Relaxed point defects in Bi4Cu4S9 (Pnma)

Each is one defect in a periodic cell, named by the atoms that it adds and removes. Nearby atoms may have rearranged, and its site needn't be the most stable one. Unless it was free, the lattice is the bulk crystal's, which may come from another functional.

One S vacancy (Bi48Cu48S107, charge -1, atomic moments summing to 0.7 μB), loosely relaxed in r2SCAN:
203
Lattice="0 0 -11.6162 0 -11.7712 0 -31.8959 0 0" pbc="T T T"
S -24.363 -8.823 -11.48
S -24.354 -4.9 -11.485
S -24.364 -0.981 -11.472
S -0.836 -8.926 -10.77
Cu -22.178 -8.835 -10.849
Cu -22.174 -4.909 -10.848
Cu -22.177 -0.984 -10.849
Cu -16.445 -8.83 -10.685
S -4.562 -8.808 -10.719
Cu -16.445 -4.905 -10.685
S -4.585 -4.897 -10.727
Cu -16.445 -0.981 -10.686
S -4.573 -0.986 -10.711
S -11.017 -10.785 -10.523
Bi -13.068 -8.827 -10.459
S -11.036 -6.865 -10.51
Bi -13.069 -4.897 -10.457
S -11.018 -2.941 -10.522
Bi -13.058 -0.975 -10.464
S -18.686 -0.989 -10.35
S -18.685 -8.836 -10.349
Cu -27.582 -6.866 -10.253
S -18.685 -4.914 -10.349
S -0.976 -4.878 -10.255
Cu -27.579 -10.788 -10.214
Bi -31.002 -6.805 -10.241
Cu -27.582 -2.952 -10.237
S -0.979 -0.938 -10.241
Bi -30.963 -10.826 -10.144
S -15.295 -10.794 -10.109
S -15.295 -6.869 -10.108
Bi -31.029 -2.91 -10.146
S -15.295 -2.944 -10.11
Bi -7.024 -0.981 -9.965
Bi -7.008 -8.837 -9.942
Bi -7.029 -4.891 -9.94
Cu -25.714 -8.827 -9.714
Cu -25.712 -4.902 -9.725
Cu -25.719 -0.977 -9.709
S -21.811 -10.795 -9.583
S -28.8 -8.828 -9.609
S -21.816 -6.873 -9.584
S -28.82 -4.916 -9.617
S -21.813 -2.947 -9.584
S -28.771 -1.007 -9.587
Bi -3.431 -10.781 -8.921
Bi -3.45 -6.839 -8.924
Bi -3.443 -2.932 -8.897
S -9.893 -10.799 -8.713
S -25.868 -6.862 -8.666
S -9.905 -6.875 -8.705
S -9.893 -2.951 -8.713
S -25.858 -2.947 -8.661
S -25.855 -10.787 -8.648
Bi -19.406 -10.801 -8.527
Bi -19.407 -6.878 -8.528
Bi -19.405 -2.953 -8.527
S -5.851 -10.781 -7.871
S -5.859 -6.864 -7.875
S -5.869 -2.94 -7.87
S -12.853 -8.833 -7.791
S -12.852 -4.904 -7.788
S -12.844 -0.98 -7.793
Cu -9.76 -8.84 -7.658
Cu -9.774 -4.912 -7.65
Cu -9.788 -0.99 -7.647
Bi -22.987 -8.846 -7.514
Bi -22.987 -4.917 -7.512
Bi -22.988 -0.997 -7.513
S -31.236 -10.786 -7.343
Bi -15.061 -10.795 -7.336
S -31.26 -6.865 -7.313
Bi -15.061 -6.872 -7.333
S -31.265 -2.921 -7.309
Bi -15.061 -2.946 -7.336
S -16.913 -8.831 -7.161
S -2.71 -8.825 -7.155
S -16.914 -4.909 -7.161
S -16.917 -0.984 -7.16
Cu -11.628 -10.788 -7.141
Cu -11.635 -6.867 -7.139
S -2.761 -4.894 -7.087
Cu -11.632 -2.943 -7.143
S -2.758 -0.964 -7.098
Bi -29.075 -8.837 -6.971
Bi -29.108 -4.954 -6.971
S -27.01 -10.795 -6.855
S -27.013 -6.872 -6.869
S -27.008 -2.974 -6.867
Bi -29.045 -1.037 -6.942
Cu -0.491 -8.853 -6.66
S -20.519 -8.834 -6.726
S -20.52 -4.907 -6.726
Cu -0.523 -4.902 -6.747
S -20.518 -0.985 -6.726
Cu -6.238 -0.977 -6.656
Cu -0.521 -0.953 -6.676
Cu -6.217 -8.824 -6.635
Cu -6.231 -4.905 -6.65
S -8.383 -8.823 -5.925
S -8.394 -4.9 -5.927
S -8.399 -0.974 -5.931
S -23.52 -10.803 -5.712
S -23.515 -6.876 -5.719
S -23.518 -2.948 -5.714
Cu -25.684 -10.797 -4.972
Cu -25.681 -6.873 -4.978
Cu -25.685 -2.954 -4.978
S -11.359 -10.787 -4.901
Cu -31.467 -6.874 -4.896
S -11.372 -6.866 -4.901
Cu -31.455 -2.921 -4.852
S -11.362 -2.945 -4.903
Cu -31.462 -10.795 -4.841
S -4.938 -8.788 -4.718
S -4.97 -4.925 -4.717
S -4.989 -0.974 -4.719
Bi -2.948 -10.773 -4.582
Bi -2.968 -2.926 -4.588
S -14.971 -10.789 -4.474
Cu -20.267 -8.831 -4.483
S -29.216 -6.867 -4.472
S -14.973 -6.865 -4.473
Bi -2.892 -6.83 -4.529
Cu -20.265 -4.907 -4.484
S -29.207 -2.939 -4.489
S -14.971 -2.941 -4.474
Cu -20.267 -0.983 -4.483
S -29.243 -10.78 -4.412
Bi -16.82 -8.828 -4.308
S -0.721 -8.841 -4.287
Bi -16.82 -4.903 -4.309
S -0.68 -4.89 -4.273
Bi -16.82 -0.98 -4.31
S -0.728 -0.972 -4.25
Bi -8.878 -10.786 -4.118
Bi -8.889 -6.856 -4.115
Bi -8.879 -2.932 -4.117
Cu -22.14 -10.786 -3.979
Cu -22.132 -6.863 -3.985
Cu -22.135 -2.938 -3.982
S -19.044 -10.794 -3.849
S -19.044 -6.87 -3.85
S -19.044 -2.945 -3.85
S -26.01 -8.837 -3.73
S -26.019 -4.919 -3.709
S -26.064 -0.996 -3.731
Bi -12.469 -8.823 -3.11
Bi -12.47 -4.898 -3.112
Bi -12.464 -0.975 -3.113
S -6.157 -4.919 -2.97
S -6.173 -0.992 -2.978
S -22.004 -8.825 -2.924
S -6.089 -8.82 -2.936
S -22.003 -4.901 -2.926
S -22.004 -0.977 -2.924
Bi -28.488 -1.036 -2.674
Bi -28.455 -8.816 -2.65
Bi -28.494 -4.929 -2.643
S -3.296 -10.761 -1.987
S -10.071 -8.825 -2.043
S -10.07 -4.906 -2.043
S -3.313 -2.969 -1.996
S -10.062 -0.979 -2.044
Cu -6.184 -6.867 -1.863
S -3.08 -6.84 -1.95
Cu -5.972 -10.795 -1.828
Cu -5.981 -2.951 -1.827
Bi -24.872 -6.854 -1.687
Bi -24.889 -2.947 -1.668
Bi -24.923 -10.79 -1.635
Bi -31.779 -9.516 -1.617
S -16.598 -8.829 -1.528
S -16.597 -4.904 -1.528
Bi -0.891 -4.828 -1.511
S -16.599 -0.98 -1.529
Cu -4.344 -5.001 -1.355
Bi -0.962 -0.72 -1.43
S -13.206 -10.788 -1.284
Cu -4.296 -8.727 -1.333
S -13.208 -6.86 -1.282
S -30.755 -6.485 -1.287
S -13.206 -2.934 -1.284
S -30.99 -2.75 -1.319
Cu -4.312 -0.971 -1.334
Bi -18.821 -10.799 -1.192
Bi -18.818 -6.877 -1.192
Bi -18.818 -2.951 -1.192
S -20.869 -8.833 -1.121
S -20.867 -4.91 -1.122
S -20.87 -0.986 -1.12
Cu -15.446 -10.79 -0.944
Cu -15.448 -6.867 -0.943
S -27.326 -6.845 -0.878
S -27.34 -2.944 -0.861
Cu -15.446 -2.942 -0.945
S -27.378 -10.785 -0.849
Cu -9.676 -10.784 -0.79
Cu -9.722 -6.865 -0.771
Cu -9.681 -2.941 -0.79
S -7.49 -10.785 -0.162
S -7.498 -2.946 -0.159
S -7.553 -6.864 -0.113

One interstitial Bi atom (Bi49Cu48S108, charge +1), relaxed in r2SCAN:
205
Lattice="0 0 -11.6162 0 -11.7712 0 -31.8959 0 0" pbc="T T T"
S -24.445 -8.785 -11.57
S -24.449 -1.014 -11.572
S -24.386 -4.902 -11.53
Cu -22.283 -8.727 -10.882
Cu -22.281 -1.09 -10.916
Cu -22.236 -4.904 -10.784
Cu -16.245 -8.785 -10.749
S -4.549 -8.807 -10.699
Cu -16.446 -4.9 -10.676
S -4.55 -4.884 -10.698
Cu -16.235 -1.008 -10.749
S -4.55 -0.959 -10.698
S -10.972 -10.771 -10.505
Bi -12.99 -8.801 -10.471
S -10.973 -6.859 -10.504
Bi -12.998 -4.877 -10.508
S -10.976 -2.912 -10.506
Bi -12.991 -0.95 -10.472
S -18.462 -8.482 -10.38
S -18.449 -1.326 -10.388
Cu -27.604 -10.789 -10.295
S -0.988 -8.814 -10.273
Cu -27.604 -6.86 -10.295
S -18.679 -4.91 -10.272
S -0.992 -4.895 -10.273
Cu -27.601 -2.943 -10.295
S -0.991 -0.969 -10.271
Bi -31.036 -10.777 -10.117
S -15.25 -10.783 -10.12
Bi -31.035 -6.846 -10.118
S -15.198 -6.806 -10.108
S -15.197 -2.997 -10.11
Bi -31.037 -2.927 -10.122
Bi -19.881 -10.791 -10.021
Bi -7.006 -8.795 -9.901
Bi -7.004 -4.872 -9.9
Bi -7.004 -0.95 -9.9
Cu -25.805 -8.823 -9.806
Cu -25.762 -4.9 -9.791
Cu -25.796 -0.974 -9.8
S -28.816 -8.821 -9.654
S -28.818 -0.977 -9.652
S -28.814 -4.896 -9.648
S -22.467 -10.784 -9.545
S -21.845 -6.878 -9.541
S -21.84 -2.918 -9.547
Bi -3.437 -10.759 -8.901
Bi -3.436 -6.833 -8.901
Bi -3.437 -2.911 -8.902
S -25.885 -10.783 -8.712
S -9.843 -10.787 -8.7
S -25.873 -6.862 -8.721
S -9.844 -6.866 -8.698
S -25.873 -2.935 -8.721
S -9.847 -2.936 -8.699
Bi -19.42 -6.814 -8.479
Bi -19.409 -2.996 -8.494
S -5.851 -10.774 -7.844
S -12.795 -8.82 -7.792
S -5.851 -6.85 -7.845
S -12.786 -4.895 -7.8
S -5.851 -2.926 -7.845
S -12.798 -0.969 -7.791
Cu -9.723 -8.828 -7.638
Cu -9.733 -4.903 -7.642
Cu -9.728 -0.979 -7.638
Bi -23.152 -8.833 -7.49
Bi -23.142 -0.982 -7.492
Bi -14.972 -6.824 -7.355
Bi -23.06 -4.906 -7.436
Bi -14.972 -2.982 -7.356
S -31.28 -10.779 -7.336
Bi -14.953 -10.786 -7.342
S -31.278 -6.854 -7.34
S -31.279 -2.934 -7.342
S -16.841 -8.791 -7.201
S -16.865 -4.9 -7.154
S -16.839 -1.005 -7.204
Bi -19.043 -10.786 -7.119
Cu -11.557 -10.785 -7.133
S -2.754 -8.804 -7.079
Cu -11.557 -6.863 -7.132
S -2.753 -4.881 -7.078
Cu -11.558 -2.937 -7.133
S -2.753 -0.958 -7.077
Bi -29.082 -8.829 -6.992
Bi -29.069 -4.909 -6.993
Bi -29.081 -0.988 -6.992
S -27.052 -10.789 -6.932
S -27.034 -6.87 -6.937
S -27.035 -2.94 -6.937
Cu -0.516 -8.822 -6.743
S -20.597 -4.896 -6.679
Cu -0.515 -4.9 -6.743
Cu -0.515 -0.978 -6.743
S -20.656 -8.75 -6.629
Cu -6.202 -8.814 -6.589
Cu -6.204 -4.892 -6.587
S -20.648 -1.058 -6.628
Cu -6.203 -0.968 -6.587
S -8.365 -8.805 -5.893
S -8.37 -4.881 -5.898
S -8.367 -0.958 -5.894
S -23.581 -10.788 -5.675
S -23.581 -6.849 -5.652
S -23.58 -2.955 -5.651
Cu -25.768 -10.791 -5.038
Cu -25.769 -6.864 -5.038
Cu -25.768 -2.945 -5.038
Cu -31.449 -10.785 -4.869
S -11.335 -10.771 -4.89
Cu -31.457 -6.863 -4.878
S -11.339 -6.847 -4.888
Cu -31.456 -2.937 -4.874
S -11.339 -2.924 -4.889
S -4.914 -8.809 -4.69
S -4.914 -4.887 -4.69
S -4.914 -0.962 -4.689
Bi -2.881 -10.759 -4.637
Bi -2.881 -6.837 -4.639
Bi -2.882 -2.913 -4.637
S -29.208 -10.789 -4.537
S -14.941 -10.784 -4.502
S -29.214 -6.872 -4.547
S -14.938 -6.847 -4.466
Cu -20.307 -4.905 -4.457
S -14.939 -2.95 -4.469
S -29.213 -2.931 -4.548
Cu -20.347 -8.733 -4.4
Cu -20.343 -1.079 -4.398
Bi -16.756 -8.769 -4.341
S -0.681 -8.823 -4.284
Bi -16.826 -4.899 -4.306
S -0.676 -4.898 -4.284
Bi -16.755 -1.023 -4.344
S -0.68 -0.972 -4.283
Bi -8.86 -10.761 -4.088
Bi -8.863 -6.838 -4.093
Bi -8.862 -2.915 -4.093
Cu -22.23 -10.783 -3.906
S -19.092 -10.787 -3.931
Cu -22.238 -6.854 -3.893
S -19.021 -6.863 -3.867
Cu -22.237 -2.943 -3.893
S -19.015 -2.948 -3.87
S -26.108 -8.827 -3.776
S -26.132 -4.901 -3.793
S -26.109 -0.976 -3.774
Bi -12.44 -8.806 -3.113
Bi -12.436 -4.877 -3.106
Bi -12.441 -0.945 -3.114
S -22.034 -8.817 -2.861
S -6.06 -8.823 -2.898
S -21.992 -4.899 -2.879
S -6.058 -4.9 -2.897
S -22.029 -0.977 -2.867
S -6.059 -0.977 -2.896
Bi -28.525 -8.825 -2.724
Bi -28.535 -4.903 -2.723
Bi -28.523 -0.986 -2.722
S -3.118 -10.776 -1.973
S -10.046 -8.811 -2.038
S -3.116 -6.852 -1.973
S -10.05 -4.887 -2.027
S -3.116 -2.928 -1.973
S -10.048 -0.962 -2.036
Cu -6.156 -10.788 -1.832
Cu -6.153 -6.864 -1.831
Cu -6.161 -2.941 -1.832
Bi -24.954 -10.785 -1.743
Bi -24.953 -6.841 -1.738
Bi -24.956 -2.96 -1.737
S -16.54 -8.818 -1.568
S -16.539 -0.978 -1.57
Bi -0.907 -8.819 -1.508
S -16.582 -4.897 -1.501
Bi -0.906 -4.89 -1.505
Bi -0.905 -0.972 -1.504
Bi -18.658 -10.794 -1.4
S -30.95 -2.931 -1.351
S -30.947 -10.779 -1.346
S -13.158 -10.769 -1.283
Cu -4.316 -8.821 -1.327
S -30.952 -6.859 -1.348
S -13.168 -6.85 -1.281
Cu -4.315 -4.898 -1.326
S -13.168 -2.916 -1.282
Cu -4.315 -0.974 -1.326
Bi -18.842 -6.858 -1.164
Bi -18.837 -2.962 -1.17
S -20.873 -8.817 -1.083
S -20.889 -4.903 -1.052
S -20.866 -0.989 -1.089
Cu -15.403 -10.787 -0.969
Cu -15.406 -6.848 -0.964
Cu -15.405 -2.958 -0.965
S -27.397 -10.783 -0.925
S -27.405 -6.845 -0.928
S -27.405 -2.953 -0.928
Cu -9.673 -10.772 -0.786
Cu -9.673 -6.853 -0.785
Cu -9.673 -2.922 -0.786
S -7.518 -10.765 -0.088
S -7.518 -6.841 -0.089
S -7.519 -2.918 -0.087

One interstitial Bi atom (Bi49Cu48S108, charge +3), loosely relaxed in r2SCAN:
205
Lattice="0 0 -11.6162 0 -11.7712 0 -31.8959 0 0" pbc="T T T"
S -24.348 -8.833 -11.537
S -24.347 -4.909 -11.537
S -24.347 -0.987 -11.537
Bi -9.318 -8.704 -11.391
Cu -22.18 -8.83 -10.854
Cu -22.178 -4.905 -10.857
Cu -22.178 -0.983 -10.857
Cu -16.493 -8.827 -10.673
S -4.42 -8.818 -10.661
Cu -16.492 -4.898 -10.742
S -4.525 -4.923 -10.686
Cu -16.491 -0.987 -10.748
S -4.547 -0.945 -10.691
S -11.132 -10.878 -10.528
S -11.1 -6.686 -10.463
S -11.095 -2.962 -10.532
Bi -13.377 -8.866 -10.406
S -18.724 -8.834 -10.361
S -18.712 -4.914 -10.36
Bi -13.245 -4.829 -10.399
Bi -13.172 -1.071 -10.418
S -18.706 -0.982 -10.359
Cu -27.58 -10.792 -10.299
S -0.95 -8.827 -10.263
Cu -27.581 -6.866 -10.3
S -0.967 -4.909 -10.264
Cu -27.579 -2.944 -10.299
S -0.971 -0.973 -10.265
Bi -30.959 -10.789 -10.083
S -15.346 -10.786 -10.092
Bi -30.959 -6.865 -10.082
S -15.354 -6.864 -10.093
Bi -30.976 -2.94 -10.072
S -15.365 -2.936 -10.087
Bi -6.985 -0.994 -9.884
Cu -25.71 -8.824 -9.79
Cu -25.707 -4.9 -9.789
Bi -6.925 -4.798 -9.791
Cu -25.707 -0.977 -9.788
S -21.83 -10.794 -9.6
S -28.806 -8.829 -9.648
S -21.831 -6.866 -9.6
S -28.809 -4.9 -9.647
S -21.824 -2.944 -9.603
S -28.807 -0.986 -9.647
Bi -6.607 -8.813 -9.386
Bi -3.314 -2.931 -8.953
Bi -3.211 -10.797 -8.906
Bi -3.209 -6.839 -8.894
S -25.854 -10.786 -8.743
S -9.948 -10.811 -8.741
S -25.855 -6.862 -8.743
S -9.919 -6.844 -8.672
S -9.943 -2.966 -8.75
S -25.853 -2.939 -8.742
Bi -19.445 -10.794 -8.517
Bi -19.446 -6.875 -8.52
Bi -19.441 -2.951 -8.516
S -5.796 -2.942 -7.888
S -5.692 -10.799 -7.783
S -12.892 -8.837 -7.788
S -5.69 -6.843 -7.771
S -12.889 -4.904 -7.77
S -12.875 -1.001 -7.785
Cu -9.852 -8.842 -7.651
Cu -9.779 -1 -7.736
Cu -9.826 -4.891 -7.634
Bi -23.014 -8.843 -7.531
Bi -23.008 -4.917 -7.529
Bi -23.008 -0.996 -7.529
S -31.238 -10.796 -7.326
S -31.239 -6.86 -7.326
Bi -15.11 -6.873 -7.257
S -31.237 -2.94 -7.322
Bi -15.104 -10.794 -7.243
Bi -15.112 -2.945 -7.246
Cu -11.657 -10.796 -7.145
S -16.946 -8.839 -7.139
S -2.676 -8.824 -7.091
Cu -11.666 -6.871 -7.135
S -16.95 -4.911 -7.138
S -2.7 -4.869 -7.094
Cu -11.647 -2.944 -7.148
S -16.949 -0.979 -7.14
S -2.708 -0.996 -7.096
Bi -29.007 -8.836 -6.96
Bi -29.008 -4.911 -6.959
Bi -29.008 -0.988 -6.96
S -26.984 -10.794 -6.937
S -26.984 -6.871 -6.936
S -26.984 -2.947 -6.936
S -20.54 -8.831 -6.744
Cu -0.436 -8.828 -6.68
S -20.532 -4.905 -6.742
Cu -0.454 -4.9 -6.685
S -20.532 -0.986 -6.742
Cu -0.458 -0.984 -6.687
Cu -6.205 -4.81 -6.557
Cu -6.191 -1.059 -6.567
Cu -6.162 -8.828 -6.506
S -8.387 -8.843 -5.966
S -8.389 -4.949 -5.95
S -8.384 -1.024 -6.027
S -23.511 -10.801 -5.73
S -23.511 -6.875 -5.73
S -23.51 -2.952 -5.728
Cu -25.677 -10.792 -5.045
Cu -25.677 -6.869 -5.045
Cu -25.677 -2.944 -5.044
Cu -31.392 -10.789 -4.873
S -11.375 -10.802 -4.916
Cu -31.393 -6.866 -4.874
S -11.406 -6.915 -4.898
S -11.376 -2.974 -4.925
Cu -31.395 -2.941 -4.872
S -4.897 -4.876 -4.687
S -4.904 -0.989 -4.687
Bi -2.831 -10.789 -4.565
S -4.878 -8.824 -4.643
Bi -2.828 -6.847 -4.563
Bi -2.841 -2.932 -4.561
S -29.157 -10.797 -4.545
S -14.971 -10.769 -4.458
Cu -20.328 -8.83 -4.5
S -29.158 -6.876 -4.545
S -14.979 -6.885 -4.462
Cu -20.269 -4.906 -4.5
S -29.161 -2.951 -4.544
S -14.995 -2.945 -4.463
Cu -20.269 -0.981 -4.5
Bi -16.894 -8.831 -4.274
S -0.662 -8.83 -4.269
Bi -16.884 -4.912 -4.28
S -0.658 -4.908 -4.271
Bi -16.883 -0.979 -4.282
S -0.658 -0.977 -4.273
Bi -8.876 -10.88 -4.233
Bi -8.88 -2.963 -4.19
Bi -8.933 -6.86 -4.145
Cu -22.151 -10.787 -3.982
Cu -22.151 -6.864 -3.983
Cu -22.147 -2.939 -3.984
S -19.048 -10.786 -3.847
S -26.037 -8.831 -3.79
S -19.049 -6.874 -3.847
S -26.037 -4.908 -3.79
S -19.023 -2.943 -3.85
S -26.037 -0.983 -3.79
Bi -12.599 -4.921 -3.163
Bi -12.556 -1.03 -3.179
Bi -12.686 -8.863 -3.134
S -22.014 -8.826 -2.929
S -6.072 -8.842 -2.895
S -21.989 -4.9 -2.945
S -6.078 -4.888 -2.926
S -21.988 -0.979 -2.944
S -6.088 -0.998 -2.924
Bi -28.433 -8.838 -2.717
Bi -28.433 -4.913 -2.717
Bi -28.432 -0.99 -2.717
S -10.074 -9.032 -2.237
S -10.108 -4.807 -2.238
S -10.105 -1.144 -2.186
Cu -6.191 -10.809 -1.868
S -3.134 -10.796 -1.943
Cu -6.2 -6.865 -1.909
S -3.135 -6.86 -1.941
S -3.135 -2.94 -1.936
Cu -6.183 -2.944 -1.819
Bi -24.872 -10.798 -1.719
Bi -24.872 -6.874 -1.719
Bi -24.87 -2.95 -1.72
S -16.586 -8.826 -1.521
Bi -0.863 -8.831 -1.469
S -16.597 -4.925 -1.53
Bi -0.869 -4.907 -1.468
S -16.606 -0.973 -1.531
Bi -0.87 -0.984 -1.471
S -30.929 -10.791 -1.337
S -13.21 -10.816 -1.312
Cu -4.345 -8.827 -1.312
S -30.93 -6.867 -1.337
S -13.171 -6.889 -1.314
Cu -4.381 -4.905 -1.322
S -13.251 -2.962 -1.31
S -30.932 -2.944 -1.333
Cu -4.383 -0.979 -1.324
Bi -18.856 -10.794 -1.16
Bi -18.853 -6.876 -1.158
Bi -18.851 -2.951 -1.152
S -20.874 -8.833 -1.129
S -20.867 -4.909 -1.133
S -20.866 -0.988 -1.131
Cu -15.423 -6.868 -0.953
Cu -15.5 -2.945 -0.964
S -27.336 -10.795 -0.927
Cu -15.45 -10.796 -0.946
S -27.336 -6.869 -0.927
S -27.334 -2.946 -0.927
Cu -9.726 -2.961 -0.762
Cu -9.751 -11.297 -0.731
Cu -9.644 -5.842 -0.361
S -7.566 -10.847 -0.129
S -7.531 -6.709 -0.143
S -7.548 -2.93 -0.053

One interstitial Bi atom (Bi49Cu48S108, charge -1), loosely relaxed in r2SCAN:
205
Lattice="0 0 -11.6162 0 -11.7712 0 -31.8959 0 0" pbc="T T T"
S -24.347 -8.844 -11.531
S -24.348 -4.922 -11.531
S -24.347 -0.997 -11.53
S -10.269 -5.532 -10.955
Cu -22.177 -8.838 -10.846
Cu -22.178 -4.915 -10.844
Cu -22.178 -0.993 -10.844
S -4.49 -8.863 -10.711
Cu -16.463 -4.995 -10.69
S -4.623 -4.882 -10.679
S -4.573 -0.98 -10.708
Cu -16.502 -8.846 -10.646
Bi -12.77 -4.835 -10.589
Cu -16.52 -1.15 -10.643
S -11.163 -10.911 -10.408
Bi -13.186 -8.728 -10.388
S -11.078 -2.654 -10.447
Bi -13.309 -0.897 -10.385
Cu -27.583 -10.795 -10.295
S -18.751 -8.872 -10.339
S -0.962 -8.84 -10.277
Bi -10.251 -7.986 -10.319
Cu -27.584 -6.871 -10.295
S -18.711 -4.953 -10.335
S -0.979 -4.909 -10.277
Cu -27.584 -2.949 -10.295
S -18.773 -1.051 -10.34
S -0.971 -0.984 -10.278
S -15.543 -10.904 -10.053
Bi -31.014 -10.796 -10.116
Bi -31.02 -6.872 -10.122
S -15.369 -6.928 -10.072
Bi -31.025 -2.955 -10.115
S -15.346 -3.043 -10.077
Bi -7.165 -4.952 -9.983
Bi -6.991 -8.833 -9.938
Bi -7.045 -1.004 -9.897
Cu -25.718 -8.828 -9.791
Cu -25.721 -4.905 -9.793
Cu -25.719 -0.982 -9.792
S -28.8 -8.836 -9.655
S -28.799 -4.914 -9.655
S -28.797 -0.992 -9.656
S -21.829 -10.812 -9.573
S -21.83 -6.886 -9.575
S -21.836 -2.97 -9.568
Bi -3.425 -10.794 -8.916
Bi -3.479 -6.852 -8.896
Bi -3.499 -2.949 -8.931
S -25.848 -10.792 -8.736
S -25.848 -6.868 -8.736
S -25.847 -2.946 -8.735
S -9.913 -2.941 -8.685
S -9.954 -10.911 -8.608
Bi -19.408 -10.845 -8.524
Bi -19.405 -6.915 -8.519
Bi -19.41 -2.995 -8.512
S -9.66 -7.012 -8.019
S -5.837 -10.797 -7.868
S -5.886 -2.926 -7.855
S -5.878 -6.876 -7.836
S -12.803 -4.914 -7.786
S -12.955 -8.886 -7.699
S -12.97 -0.974 -7.717
Cu -9.696 -1.07 -7.568
Bi -22.984 -8.867 -7.516
Bi -22.99 -4.945 -7.521
Cu -10.066 -4.855 -7.512
Bi -22.99 -1.024 -7.518
S -31.233 -10.792 -7.338
Bi -15.161 -10.812 -7.322
Cu -9.708 -9.136 -7.347
S -31.236 -6.864 -7.338
Bi -15.061 -6.878 -7.334
S -31.233 -2.957 -7.338
Bi -15.097 -3.016 -7.349
S -16.973 -8.8 -7.123
S -2.713 -8.827 -7.093
S -16.979 -4.951 -7.131
S -2.735 -4.899 -7.086
Cu -11.669 -2.858 -7.121
S -16.992 -1.073 -7.107
S -2.709 -0.988 -7.071
Cu -11.659 -10.871 -7.042
Bi -29.021 -8.844 -6.993
Cu -11.756 -6.915 -7.05
Bi -29.024 -4.924 -6.993
Bi -29.019 -1.001 -6.995
S -26.983 -10.801 -6.935
S -26.982 -6.879 -6.933
S -26.982 -2.955 -6.934
Cu -0.472 -8.828 -6.753
Cu -0.495 -4.909 -6.75
Cu -0.462 -0.987 -6.758
S -20.532 -8.87 -6.719
S -20.542 -4.948 -6.716
S -20.537 -1.017 -6.721
Cu -6.178 -8.842 -6.599
Cu -6.272 -4.897 -6.621
Cu -6.189 -0.979 -6.582
S -8.433 -4.81 -5.921
S -8.333 -0.89 -5.872
S -23.511 -10.818 -5.716
S -8.256 -8.972 -5.697
S -23.509 -6.896 -5.712
S -23.51 -2.971 -5.713
Cu -25.676 -10.799 -5.043
Cu -25.676 -6.876 -5.043
Cu -25.675 -2.952 -5.043
Cu -31.386 -10.791 -4.873
Cu -31.386 -6.866 -4.88
Cu -31.385 -2.951 -4.877
S -11.388 -2.842 -4.897
S -11.371 -10.763 -4.807
S -11.383 -6.899 -4.816
Bi -2.825 -10.808 -4.664
S -4.857 -8.866 -4.699
S -4.913 -4.873 -4.733
Bi -2.86 -2.938 -4.67
S -4.887 -0.977 -4.687
Bi -2.871 -6.859 -4.644
S -29.147 -10.804 -4.544
S -15.004 -10.812 -4.465
Cu -20.304 -8.836 -4.475
S -29.148 -6.884 -4.543
Cu -20.317 -4.916 -4.475
S -29.146 -2.965 -4.543
S -14.992 -2.983 -4.453
Cu -20.309 -0.992 -4.477
S -14.985 -6.881 -4.447
Bi -16.837 -8.842 -4.303
S -0.636 -8.826 -4.295
Bi -16.843 -4.93 -4.317
S -0.64 -4.914 -4.296
Bi -16.839 -1.017 -4.306
S -0.61 -0.994 -4.293
Bi -8.867 -6.836 -4.154
Bi -8.893 -2.921 -4.097
Cu -22.139 -10.795 -3.973
Cu -22.138 -6.873 -3.968
Cu -22.138 -2.95 -3.969
Bi -8.898 -10.869 -3.945
S -19.072 -10.815 -3.844
S -26.039 -8.843 -3.78
S -19.083 -6.888 -3.84
S -26.038 -4.92 -3.78
S -19.082 -2.967 -3.844
S -26.038 -0.996 -3.783
Bi -12.514 -4.833 -3.205
Bi -12.549 -0.907 -3.069
Bi -12.516 -8.755 -3.02
S -22.026 -8.839 -2.904
S -6.003 -8.836 -2.915
S -22.032 -4.913 -2.898
S -6.03 -4.91 -2.933
S -22.028 -0.987 -2.904
S -6.016 -0.992 -2.877
Bi -28.445 -8.849 -2.717
Bi -28.444 -4.929 -2.716
Bi -28.441 -1.005 -2.723
S -10.035 -4.688 -2.302
S -3.044 -10.827 -1.985
S -3.148 -6.863 -1.98
S -3.06 -2.931 -1.987
S -10.168 -0.932 -1.968
Cu -6.284 -10.789 -1.879
S -10.104 -8.803 -1.947
Cu -6.224 -2.965 -1.855
Cu -5.777 -6.866 -1.813
Bi -24.862 -10.812 -1.716
Bi -24.863 -6.889 -1.719
Bi -24.862 -2.967 -1.716
S -16.626 -8.817 -1.504
Bi -0.88 -8.844 -1.515
S -16.637 -4.914 -1.515
Bi -0.879 -4.916 -1.519
S -16.622 -1.002 -1.497
Bi -0.862 -0.996 -1.519
S -30.922 -10.784 -1.354
Cu -4.286 -8.943 -1.331
S -30.915 -6.878 -1.348
S -13.232 -6.792 -1.26
Cu -4.292 -4.801 -1.306
S -30.914 -2.973 -1.347
S -13.225 -2.983 -1.264
Cu -4.311 -0.981 -1.325
Bi -18.821 -10.841 -1.196
S -13.271 -10.775 -1.224
Bi -18.826 -6.911 -1.185
Cu -9.464 -6.681 -1.237
Bi -18.821 -2.994 -1.19
S -20.873 -8.861 -1.115
S -20.874 -4.934 -1.111
S -20.874 -1.012 -1.116
S -27.331 -10.806 -0.924
Cu -15.516 -10.783 -0.894
S -27.33 -6.881 -0.923
Cu -15.466 -6.857 -0.93
S -27.33 -2.956 -0.924
Cu -15.461 -2.968 -0.93
Cu -9.821 -10.806 -0.655
Cu -9.78 -2.841 -0.736
S -7.343 -6.87 -0.24
S -7.592 -10.808 -0.088
S -7.591 -2.939 -0.109
